Relaxed point defects in La2NiGa (P21/m)

Each is one defect in a periodic cell, named by the atoms that it adds and removes. Nearby atoms may have rearranged, and its site needn't be the most stable one. Unless it was free, the lattice is the bulk crystal's, which may come from another functional.

One interstitial Cl atom (ClGa16La32Ni16, net moment 1.2 μB), relaxed in r2SCAN with the lattice free:
65
Lattice="-9.4381 0.0001 -8.6444 10.6067 -8.9857 0.1488 -10.6069 -8.9855 -0.1489" pbc="T T T"
La -13.547 -10.098 -7.907
La -8.149 -10.098 -7.923
La -13.491 -5.586 -7.86
La -8.15 -14.636 -7.817
La -8.15 -5.56 -7.817
La -2.866 -10.098 -7.69
La -2.884 -5.624 -7.712
La -8.2 -1.112 -7.609
Ni -10.94 -10.098 -7.234
Ni -15.959 -10.098 -7.037
Ni -10.611 -14.594 -6.922
Ni -5.303 -14.605 -6.87
Ni -10.611 -5.602 -6.922
Ni -5.303 -5.591 -6.869
Ni -5.258 -10.098 -6.846
Ni -0.046 -10.098 -6.735
Ga -11.456 -12.358 -6.455
Ga -11.456 -7.837 -6.455
Ga -6.092 -16.833 -6.405
Ga -6.048 -12.358 -6.404
Ga -6.048 -7.838 -6.404
Ga -6.091 -3.362 -6.405
Ga -0.761 -12.354 -6.315
Ga -0.761 -7.842 -6.314
Cl -8.578 -10.098 -5.102
La -8.859 -12.85 -4.868
La -14.151 -7.844 -4.877
La -8.859 -7.346 -4.868
La -8.8 -3.297 -4.771
La -3.468 -12.364 -4.741
La -3.468 -7.832 -4.741
La -3.545 -3.366 -4.728
La 1.807 -7.914 -4.622
La -11.316 -10.098 -4.11
La -5.975 -10.098 -3.966
La -5.956 -14.639 -3.94
La -5.956 -5.557 -3.94
La -0.722 -14.623 -3.826
La -0.645 -10.098 -3.814
La 4.712 -10.098 -3.803
La -0.722 -5.573 -3.826
Ga -3.412 -14.573 -2.258
Ga -3.37 -10.098 -2.292
Ga 1.995 -10.098 -2.255
Ga -3.412 -5.623 -2.258
Ga -8.709 -5.527 -2.332
Ga 1.897 -5.683 -2.183
Ga -3.355 -1.112 -2.248
Ga -8.807 -10.098 -2.08
Ni -4.181 -12.32 -1.858
Ni -4.181 -7.876 -1.858
Ni -9.457 -7.821 -1.944
Ni -4.12 -3.361 -1.782
Ni 1.15 -3.389 -1.795
Ni 1.195 -12.28 -1.619
Ni 1.195 -7.916 -1.619
Ni 6.487 -7.849 -1.633
La -6.642 -12.351 -0.974
La -6.642 -7.845 -0.974
La -1.284 -16.864 -0.883
La -1.284 -3.332 -0.883
La -1.302 -12.364 -0.844
La 4.042 -12.352 -0.799
La -1.302 -7.832 -0.844
La 4.042 -7.844 -0.799
